Relaxed surfaces of GeSi2O6 (P43212)

Miller indices refer to the conventional cell with roughly a = 5.0 Å, c = 21.0 Å. A slab's termination, or an adsorbate's site, needn't be the most stable one. Unless it was free, the lattice is the bulk crystal's, which may come from another functional.

A (103) slab (12 Ge, 72 O and 24 Si atoms), relaxed in r2SCAN with the first 39 atoms held:
108
Lattice="4.9831 0 0 0 25.5959 0 0 0 26.0651" pbc="T T F"
O 3.635 1.283 10.871
O 3.661 9.82 10.995
O 3.674 18.122 11.025
O 1.182 4.115 11.413
O 1.169 12.416 11.443
O 1.143 20.954 11.567
O 3.84 7.597 12.345
O 3.814 24.541 12.379
Ge 3.399 0.626 12.461
Si 3.499 9.177 12.473
Si 3.398 17.614 12.53
O 3.801 16.054 12.607
O 1.725 0.81 12.884
Si 1.586 4.538 12.916
O 1.822 17.796 12.86
O 3.161 4.909 12.984
O 1.981 9.394 12.969
Ge 1.585 13.029 13.011
Si 1.484 21.578 13.024
O 3.258 13.488 13.051
O 3.002 22.117 13.073
O 0.767 5.839 13.433
O 0.51 22.805 13.41
Ge 4.076 6.298 13.472
O 4.473 9.932 13.514
O 0.67 14.418 13.499
Si 3.975 23.345 13.459
O 4.313 1.53 13.623
Si 4.077 14.788 13.567
O 4.217 18.517 13.599
O 1.31 3.273 13.876
Si 0.906 1.713 13.953
Si 1.008 10.15 14.01
Ge 0.907 18.7 14.022
O 1.349 11.73 14.138
O 1.322 20.381 14.105
O 3.635 23.968 14.916
O 3.661 6.91 15.04
O 3.674 15.212 15.07
O 1.797 14.438 7.526
O 3.032 13.632 7.708
O 3.418 10.749 8.339
O 3.749 1.862 8.458
O 0.901 5.957 8.453
O 1.075 22.959 8.49
O 3.774 18.82 8.632
Si 2.913 12.242 8.716
O 2.722 7.937 8.941
Ge 1.568 15.566 8.947
O 0.337 8.682 9.037
O 1.32 12.192 8.978
O 1.629 3.686 9.065
O 0.597 17.046 9.116
O 1.744 20.476 9.113
O 2.866 24.955 9.111
Si 1.237 7.331 9.248
Si 3.272 20.213 9.206
Ge 3.243 3.295 9.287
Ge 3.727 9.282 9.334
O 3.153 16.192 9.278
O 0.403 25.549 9.275
Si 3.909 0.536 9.424
Si 1.412 24.282 9.38
Si 4.072 17.476 9.539
O 4.193 21.346 9.728
O 4.207 4.55 9.835
O 3.89 12.751 9.934
Si 0.859 4.99 9.955
Ge 0.927 21.881 10.02
Si 0.491 12.981 10.114
O 0.84 14.579 10.168
O 1.143 6.515 10.681
O 1.307 23.48 10.809
O 1.137 1.21 15.549
O 1.137 9.531 15.5
O 1.175 18.374 15.841
O 3.173 21.782 15.902
Si 3.507 6.901 16.647
O 3.109 11.762 16.585
Si 3.243 15.361 16.606
Ge 3.312 23.655 16.601
O 3.197 2.728 16.707
O 1.631 15.618 16.736
O 1.644 24.215 16.735
Si 1.679 2.362 16.91
O 1.987 7.407 16.928
Si 0.984 8.64 16.863
Si 0.776 25.548 16.888
O 0.706 3.59 17.032
O 4.47 8.145 17.142
O 3.968 16.751 17.083
Ge 0.68 17.012 17.053
O 4.235 25.152 17.079
O 0.313 20.59 17.238
O 3.812 5.513 17.306
Si 1.417 19.486 17.34
Si 3.788 21.254 17.258
O 3.729 14.184 17.541
Si 3.969 12.575 17.736
O 2.883 19.937 17.719
O 0.569 12.406 17.758
O 1.327 1.086 17.899
Ge 1.912 11.296 17.85
Ge 4.116 3.835 17.999
O 1.376 9.697 18.075
O 3.781 22.643 18.091
O 1.086 18.172 18.271
O 3.084 12.011 19.006

A (103) slab (12 Ge, 72 O and 24 Si atoms), relaxed in r2SCAN with the first 40 atoms held:
108
Lattice="4.9831 0 0 0 25.5959 0 0 0 25.647" pbc="T T F"
O 3.661 12.731 10.577
O 3.674 21.032 10.607
O 1.182 7.025 10.995
O 1.169 15.327 11.025
O 1.143 23.865 11.149
O 3.84 10.507 11.927
O 3.814 1.856 11.961
Ge 3.399 3.537 12.043
Si 3.499 12.087 12.055
Si 3.398 20.524 12.112
O 3.801 18.964 12.189
O 1.822 20.707 12.442
O 1.725 3.72 12.466
Si 1.586 7.448 12.498
O 3.161 7.819 12.566
O 1.981 12.304 12.551
Ge 1.585 15.939 12.593
O 3.258 16.398 12.632
Si 1.484 24.488 12.606
O 3.002 25.028 12.655
O 0.51 0.119 12.992
Si 3.975 0.659 13.041
O 0.767 8.749 13.015
Ge 4.076 9.208 13.054
O 4.473 12.843 13.096
O 0.67 17.328 13.081
Si 4.077 17.699 13.149
O 4.313 4.441 13.205
O 4.217 21.427 13.181
Si 0.906 4.623 13.535
O 1.31 6.183 13.458
Si 1.008 13.06 13.592
Ge 0.907 21.61 13.604
O 1.349 14.64 13.72
O 1.322 23.291 13.686
O 3.635 1.283 14.498
O 3.661 9.82 14.622
O 3.674 18.122 14.652
O 1.182 4.115 15.04
O 1.169 12.416 15.07
O 3.909 4.736 8.007
O 1.142 8.833 8.042
O 1.115 0.294 8.07
O 3.935 13.382 8.072
O 1.083 17.241 8.091
O 3.926 21.844 8.229
O 2.971 2.245 8.642
O 3.158 10.608 8.554
O 3.233 19.264 8.602
O 1.785 6.517 8.691
O 1.932 15.017 8.749
O 1.812 23.423 8.702
Si 3.446 14.687 8.827
Si 3.346 23.193 8.805
O 0.517 2.865 8.932
Ge 3.411 6.147 8.866
Si 1.639 10.109 8.894
O 0.805 11.517 8.891
Si 1.518 1.584 8.964
Si 4.007 3.413 8.989
Ge 1.637 18.631 8.955
O 0.704 20.114 9.044
Ge 4.131 11.925 9.064
Si 4.131 20.476 9.141
O 4.357 7.468 9.29
O 4.407 15.8 9.319
O 4.22 24.365 9.331
Si 1.018 7.832 9.522
Si 1.043 16.22 9.581
Ge 0.978 24.798 9.605
O 1.481 9.297 10.292
O 1.448 0.784 10.392
O 3.635 4.189 10.41
O 1.548 17.634 10.398
O 4.039 7.514 15.249
O 1.143 20.959 15.237
O 3.94 24.363 15.255
O 3.972 15.851 15.355
Ge 3.469 0.349 16.042
Si 3.534 8.927 16.066
Si 3.509 17.315 16.125
O 1.729 0.782 16.316
O 1.915 9.347 16.328
O 1.865 17.679 16.357
Si 1.64 4.672 16.506
O 3.195 5.033 16.603
Ge 1.64 13.222 16.583
Ge 4.129 6.516 16.692
Si 1.515 21.734 16.658
O 3.009 22.283 16.715
Si 4.01 23.564 16.683
Si 0.854 1.955 16.842
Si 0.954 10.46 16.82
O 3.297 13.63 16.756
Si 4.131 15.038 16.753
Ge 0.919 19 16.781
O 4.303 1.725 16.945
O 4.423 10.131 16.898
O 0.741 5.883 17.045
O 4.276 18.63 16.957
O 0.479 22.902 17.005
O 0.667 14.539 17.093
O 1.434 3.303 17.418
O 3.574 7.907 17.556
O 1.443 11.765 17.575
O 3.634 16.314 17.605
O 1.417 20.412 17.64
O 3.607 24.853 17.577

A (116) slab (20 Ge, 120 O and 40 Si atoms), relaxed in r2SCAN with the first 66 atoms held:
180
Lattice="7.0472 0 0 0 29.6417 0 0 0 26.3447" pbc="T T F"
Si 3.596 5.632 10.973
Ge 3.524 15.478 11.038
Si 3.452 25.424 11.004
O 3.049 26.974 11.193
O 2.327 4.679 11.256
O 3.257 7.168 11.367
O 3.17 17.138 11.387
O 2.173 14.475 11.469
O 2.223 24.472 11.462
O 0.353 12.645 11.841
O 1.35 28.916 11.842
O 0.475 2.957 11.89
O 4.824 5.158 11.917
O 1.197 18.822 11.922
O 3.79 21.402 11.944
O 0.266 22.544 11.931
O 3.877 1.659 12.033
O 1.3 9.147 11.958
O 3.999 11.347 11.985
O 4.874 15.03 12.033
O 4.72 25.124 11.953
O 5.747 19.475 12.412
O 5.697 29.471 12.406
O 6.781 7.136 12.508
O 6.694 26.808 12.488
O 5.85 9.626 12.618
O 6.572 16.972 12.682
Ge 0 28.469 12.837
Si 0.072 8.672 12.901
Si 6.975 18.523 12.871
Si 4.877 1.022 13.137
Si 5.694 25.693 13.106
Ge 5.764 5.896 13.172
Si 4.877 10.769 13.207
Si 5.694 15.74 13.238
Ge 4.806 20.717 13.172
Si 0.072 3.119 13.443
Ge 0 12.964 13.508
Si 6.975 22.911 13.474
O 5.85 2.166 13.726
O 6.572 24.461 13.663
O 6.781 4.655 13.836
O 5.697 11.962 13.938
O 6.694 14.625 13.856
O 5.747 21.958 13.932
O 3.877 10.132 14.311
O 4.874 26.403 14.311
O 3.999 0.444 14.359
O 1.3 2.644 14.387
O 4.824 6.634 14.427
O 4.72 16.309 14.392
O 0.266 18.889 14.413
O 3.79 20.031 14.401
O 1.197 22.611 14.422
O 0.475 8.834 14.455
O 1.35 12.517 14.503
O 0.353 28.788 14.503
O 2.223 16.961 14.882
O 2.173 26.958 14.876
O 3.257 4.623 14.978
O 3.17 24.295 14.958
O 2.327 7.113 15.088
O 3.049 14.459 15.151
Si 3.452 16.009 15.34
Ge 3.524 25.955 15.306
Si 3.596 6.159 15.371
O 3.919 6.767 7.078
O 4.396 0.187 7.218
O 1.742 13.995 7.363
O 6.615 1.925 7.57
O 5.469 4.607 7.59
O 6.39 9.293 7.619
O 6.054 14.419 7.63
O 6.216 26.903 7.626
O 6.015 19.081 7.735
O 5.59 24.23 7.714
Si 0.38 13.487 7.794
O 6.747 21.683 7.929
Si 5.524 0.761 8.071
O 0.022 11.939 8.053
Si 6.79 23.272 8.106
Si 4.764 6.022 8.154
Ge 6.193 3.342 8.461
Ge 5.285 25.767 8.649
Ge 6.04 10.685 8.689
Si 5.986 20.441 8.694
O 5.918 6.952 8.878
Si 6.765 8.306 8.92
Ge 6.849 18.117 9.022
Si 6.758 27.769 8.971
O 6.393 29.317 8.969
Si 5.819 15.021 9.098
O 4.971 1.907 9.341
O 1.232 7.83 9.334
O 4.697 11.629 9.334
O 6.03 16.633 9.311
O 4.685 21.2 9.295
O 3.945 5.401 9.438
O 1.44 17.669 9.439
O 3.812 25.142 9.416
O 1.27 27.668 9.416
O 0.38 23.838 9.458
O 0.271 4.037 9.569
O 4.273 14.869 9.567
O 0.135 14.107 9.723
O 2.197 2.357 9.93
O 6.755 19.688 9.925
O 2.281 21.965 9.934
O 6.417 9.537 10.001
O 5.909 26.749 9.99
O 3.172 9.693 10.054
O 2.266 12.238 10.13
O 3.25 29.355 10.086
Ge 3.568 1.406 10.347
O 3.13 19.456 10.274
Si 3.536 11.216 10.411
Si 3.498 21.002 10.389
Si 2.207 28.246 10.623
Si 1.357 3.529 10.674
Ge 2.2 8.395 10.67
Si 1.272 13.346 10.737
Si 2.183 18.262 10.765
Ge 1.36 23.176 10.752
Ge 1.36 18.257 15.593
Si 2.183 23.172 15.579
Si 1.272 28.087 15.608
Ge 2.2 3.396 15.675
Si 1.357 8.262 15.671
Si 2.207 13.187 15.722
Si 3.536 0.575 15.934
Ge 3.568 10.386 15.998
Si 3.498 20.431 15.955
O 3.13 21.977 16.071
O 2.266 29.195 16.214
O 3.172 2.098 16.291
O 6.417 2.255 16.343
O 3.25 12.078 16.259
O 2.197 9.434 16.414
O 5.909 14.684 16.354
O 2.281 19.468 16.41
O 6.755 21.745 16.419
O 0.135 27.326 16.622
O 0.271 7.754 16.776
O 4.273 26.564 16.778
O 3.945 6.39 16.907
O 1.27 13.765 16.929
O 3.812 16.291 16.928
O 0.38 17.595 16.886
O 1.44 23.764 16.906
O 4.697 0.163 17.011
O 1.232 3.961 17.01
O 4.971 9.884 17.004
O 4.685 20.233 17.05
O 6.03 24.8 17.034
Si 5.819 26.412 17.247
Ge 6.849 23.316 17.323
Si 6.765 3.486 17.425
O 6.393 12.116 17.375
Si 6.758 13.664 17.374
O 5.918 4.839 17.466
Ge 6.04 1.107 17.655
Ge 5.285 15.666 17.696
Si 5.986 20.992 17.65
Ge 6.193 8.449 17.884
Si 4.764 5.769 18.191
Si 6.79 18.161 18.238
Si 5.524 11.03 18.274
O 0.022 29.494 18.292
O 6.747 19.75 18.415
O 5.59 17.203 18.63
O 6.015 22.352 18.61
Si 0.38 27.946 18.551
O 6.39 2.498 18.726
O 6.216 14.53 18.719
O 6.054 27.014 18.715
O 5.469 7.185 18.755
O 6.615 9.867 18.775
O 1.742 27.438 18.982
O 4.396 11.604 19.126
O 3.919 5.025 19.267

A (113) slab (16 Ge, 96 O and 32 Si atoms), relaxed in r2SCAN with the first 51 atoms held:
144
Lattice="7.0472 0 0 3.5236 23.3111 0 0 0 26.4722" pbc="T T F"
O 1.197 2.029 11.042
O 3.17 3.796 11.015
O 6.781 11.658 11.005
O 4.824 9.594 11.074
O 8.397 17.393 11.186
O 3.049 19.441 11.184
O 7.522 7.499 11.747
O 3.877 15.071 11.762
O 7.313 22.887 11.842
Si 2.17 2.935 11.955
Ge 5.764 10.692 12.029
Si 9.217 18.449 12.103
O 3.79 21.809 12.216
O 3.877 6.314 12.296
O 7.522 13.886 12.311
O 3.049 1.944 12.874
O 1.35 3.992 12.872
O 4.824 11.791 12.984
O 3.17 17.589 13.043
O 8.244 19.356 13.016
O 6.781 9.727 13.053
Si 3.452 0.414 13.188
O 5.697 4.697 13.231
Si 7.119 8.146 13.168
Ge 3.524 15.904 13.241
O 5.747 20.13 13.274
Si 4.877 6.06 13.545
O 2.327 12.455 13.459
Ge 4.806 21.549 13.599
O 5.85 7.332 13.74
Si 8.401 13.727 13.654
O 5.747 22.968 13.925
Ge 7.047 3.884 13.958
Si 3.596 11.641 14.03
O 9.221 15.09 13.968
Si 6.975 19.373 14.011
O 3.257 10.06 14.146
O 4.72 0.432 14.183
O 6.694 2.198 14.155
O 1.3 7.996 14.214
O 4.874 15.795 14.327
O 6.572 17.843 14.324
O 3.999 5.901 14.887
O 7.4 13.473 14.903
O 3.79 21.29 14.982
Si 5.694 1.338 15.096
Ge 2.241 9.095 15.17
Si 5.694 16.852 15.244
O 7.4 4.716 15.436
O 7.313 20.211 15.357
O 3.999 12.289 15.452
O 5.01 9.841 5.95
O 8.387 17.337 6.062
O 1.708 3.39 6.532
O 2.876 0.518 6.881
Si 4.742 9.174 7.268
Si 8.306 16.496 7.31
Ge 2.373 2.226 7.459
O 5.894 4.929 7.527
O 8.826 14.964 7.479
O 4.907 7.575 7.561
O 6.383 21.188 8.007
Si 6.579 22.747 8.009
O 2.958 12.712 8.112
O 3.989 2.915 8.258
O 7.756 10.555 8.333
Ge 5.867 6.442 8.387
O 1.175 1.363 8.607
Si 5.201 3.871 8.598
O 4.037 9.744 8.582
Si 2.5 14.162 8.666
O 5.68 18.541 8.689
O 7.776 16.8 8.768
Ge 1.834 11.6 8.902
O 3.788 0.057 9.244
O 7.125 7.33 9.171
Si 5.967 20.018 9.198
O 3.675 15.075 9.28
O 6.436 3.229 9.401
O 4.799 5.356 9.606
Si 7.241 1.866 9.8
O 8.356 13.423 9.765
O 4.805 20.921 9.911
Ge 6.969 17.768 9.991
O 2.021 6.015 10.132
Si 3.51 9.734 10.118
O 9.322 21.608 10.075
Si 1.244 7.423 10.327
O 2.433 8.514 10.269
O 5.834 14.046 10.291
O 7.141 19.605 10.273
O 6.071 0.951 10.43
O 2.761 11.126 10.368
Si 4.811 15.304 10.454
Ge 8.438 22.997 10.519
O 5.655 16.667 10.597
Ge 3.477 5.46 10.848
Si 7.101 13.273 10.881
Si 3.516 20.917 10.869
O 6.675 0.377 15.954
O 4.81 2.308 16.078
O 3.342 8.15 16.13
O 6.754 16.035 16.145
O 8.31 10.103 16.21
O 4.723 17.749 16.222
Si 3.587 6.566 16.294
Ge 7.073 14.364 16.348
Si 3.485 22.156 16.303
Si 1.26 4.598 16.798
Si 4.863 12.246 16.841
Ge 8.285 20.097 16.806
O 2.228 3.29 16.886
O 2.25 5.884 16.888
O 5.918 11.013 16.934
O 9.368 18.738 16.894
O 5.684 13.627 17.076
O 8.636 14.238 17.144
O 9.261 21.517 17.065
O 4.903 21.985 17.128
O 4.92 6.296 17.18
Ge 3.774 2.654 17.462
Si 7.358 10.464 17.492
Si 3.777 18.234 17.455
O 7.124 4.666 17.898
O 3.713 12.146 17.98
O 6.984 20.146 17.95
O 3.382 1.09 18.227
Si 5.647 5.252 18.231
O 4.488 19.551 18.213
Si 5.541 20.83 18.175
O 7.076 9.063 18.329
O 8.074 11.697 18.347
Ge 2.233 13.004 18.254
O 3.463 16.87 18.347
O 4.617 3.957 18.367
Si 2.036 0.248 18.726
Si 9.301 15.861 18.833
O 0.721 0.977 18.925
Ge 5.689 8.124 18.952
O 7.908 16.398 19.099
O 4.275 8.863 19.271
O 2.748 14.352 19.316
O 5.865 22.03 19.287
O 5.992 6.412 19.372

A (110) slab (12 Ge, 72 O and 24 Si atoms), relaxed in r2SCAN with the first 40 atoms held:
108
Lattice="7.0472 0 0 0 20.7765 0 0 0 25.6009" pbc="T T F"
Si 6.975 3.441 10.63
Si 0.072 17.335 10.63
Si 3.452 6.947 11.447
Si 3.596 13.829 11.447
Ge 3.524 0 11.518
O 0.266 4.798 11.45
O 6.694 8.976 11.5
O 0.353 11.801 11.5
O 6.781 15.978 11.45
O 6.572 2.219 11.604
O 0.475 18.557 11.604
O 4.72 7.414 12.326
O 2.327 13.363 12.326
O 2.223 6.607 12.447
O 4.824 14.17 12.447
O 4.874 0.396 12.534
O 2.173 20.381 12.534
Si 5.694 8.635 12.728
Si 1.353 12.141 12.728
Ge 1.283 5.194 12.8
Ge 5.764 15.582 12.8
Si 5.694 1.753 12.872
Si 1.353 19.023 12.872
O 4.874 9.992 13.067
O 2.173 10.784 13.067
O 2.223 3.782 13.154
O 4.824 16.995 13.154
O 4.72 2.975 13.275
O 2.327 17.802 13.275
O 6.572 8.169 13.997
O 0.475 12.608 13.997
O 6.694 1.412 14.101
Ge 3.524 10.388 14.083
O 0.353 19.364 14.101
Si 3.452 3.441 14.154
O 0.266 5.59 14.151
O 6.781 15.187 14.151
Si 3.596 17.335 14.154
Si 6.975 6.947 14.971
Si 0.072 13.829 14.971
O 1.034 12.079 7.706
O 2.875 9.441 7.827
O 1.441 14.758 7.812
O 3.788 12.037 7.95
O 4.681 19.681 7.993
O 5.608 6.577 8.12
Ge 2.366 11.093 8.199
O 5.894 13.603 8.195
Si 0.482 13.505 8.343
O 1.21 7.529 8.649
Si 6.635 7.599 8.979
O 6.329 9.151 9.038
Si 4.95 12.513 8.989
Si 2.232 8.664 9.134
Si 4.918 19.044 9.339
O 0.764 0.052 9.51
O 6.005 11.454 9.45
Ge 1.792 15.25 9.52
O 5.797 3.93 9.614
Ge 5.321 5.604 9.614
O 1.141 2.84 9.728
O 1.631 10.189 9.712
O 1.296 16.899 9.666
O 5.872 17.811 9.717
Si 1.569 1.294 9.824
O 0.85 13.788 9.927
O 4.067 12.785 10.33
O 6.415 6.757 10.369
O 3.119 8.151 10.372
Ge 6.919 10.36 10.421
O 3.045 1.321 10.486
O 3.813 5.652 10.517
O 3.205 15.168 10.559
O 4.069 19.356 10.681
O 2.978 8.968 14.921
O 3.843 4.779 15.043
O 4.003 11.709 15.115
O 3.234 16.04 15.084
O 0.632 17.145 15.232
O 3.928 18.539 15.229
Ge 0.128 20.749 15.179
O 2.98 2.396 15.271
O 6.197 3.4 15.674
Si 5.478 11.683 15.776
O 5.751 6.511 15.935
O 1.175 7.423 15.884
O 5.906 13.229 15.873
O 5.416 20.578 15.889
O 1.25 14.318 15.987
Ge 1.726 15.992 15.986
Ge 5.255 4.861 16.081
O 6.284 10.441 16.091
O 1.042 1.066 16.151
Si 2.129 8.656 16.262
Si 4.815 19.052 16.467
Si 2.097 2.125 16.612
Si 0.413 17.988 16.622
O 0.718 19.539 16.563
O 5.837 17.917 16.952
Si 6.565 3.116 17.258
Ge 4.681 0.705 17.402
O 1.153 3.214 17.406
O 1.44 16.965 17.481
O 2.366 9.292 17.608
O 3.259 1.649 17.651
O 5.607 4.369 17.789
O 4.173 19.83 17.774
O 6.013 1.691 17.895

A (001) slab (8 Ge, 48 O and 16 Si atoms), relaxed in r2SCAN with the first 48 atoms held:
72
Lattice="4.9831 0 0 0 9.9663 0 0 0 35.6932" pbc="T T F"
O 1.349 1.725 11.353
O 1.349 6.708 11.353
Ge 1.585 3.399 11.748
Ge 1.585 8.382 11.748
O 3.258 3.635 12.144
O 3.258 8.618 12.144
O 0.67 3.814 13.161
O 0.67 8.797 13.161
Si 4.077 3.975 13.501
Si 4.077 8.958 13.501
O 3.801 0.51 13.968
O 3.801 5.494 13.968
O 3.674 3.002 14.723
O 3.674 7.985 14.723
Si 3.398 1.484 15.189
Si 3.398 6.467 15.189
O 1.822 1.322 15.53
O 1.822 6.306 15.53
O 4.217 1.143 16.547
O 4.217 6.126 16.547
Ge 0.907 0.907 16.942
Ge 0.907 5.89 16.942
O 1.143 4.217 17.338
O 1.143 9.2 17.338
O 1.322 1.822 18.355
O 1.322 6.805 18.355
Si 1.484 3.398 18.696
Si 1.484 8.381 18.696
O 3.002 3.674 19.162
O 3.002 8.657 19.162
O 0.51 3.801 19.917
O 0.51 8.784 19.917
Si 3.975 4.077 20.384
Si 3.975 9.06 20.384
O 3.814 0.67 20.724
O 3.814 5.653 20.724
O 3.635 3.258 21.741
O 3.635 8.241 21.741
Ge 3.399 1.585 22.137
Ge 3.399 6.568 22.137
O 1.725 1.349 22.532
O 1.725 6.332 22.532
O 4.313 1.169 23.549
O 4.313 6.152 23.549
Si 0.906 1.008 23.89
Si 0.906 5.991 23.89
O 1.182 4.473 24.356
O 1.182 9.456 24.356
O 4.028 5.645 6.826
Si 3.584 5.574 8.272
O 3.554 3.822 8.737
O 2.163 1.454 8.845
O 2.122 6.093 8.809
Si 3.489 2.312 8.915
O 4.657 1.341 9.319
O 4.529 6.153 9.508
Si 1.103 0.931 9.975
Si 1.047 5.87 9.957
O 1.187 9.339 10.318
O 1.113 4.27 10.363
O 1.144 2.016 25.149
O 1.317 6.965 25.101
Si 1.639 3.527 25.566
Si 1.575 8.496 25.628
O 3.221 3.57 25.856
O 3.143 8.706 25.925
Ge 4.377 2.559 26.698
O 0.73 3.663 26.927
O 0.688 8.896 26.893
O 3.891 1.109 27.323
Ge 4.01 9.109 27.442
O 3.443 8.706 28.915
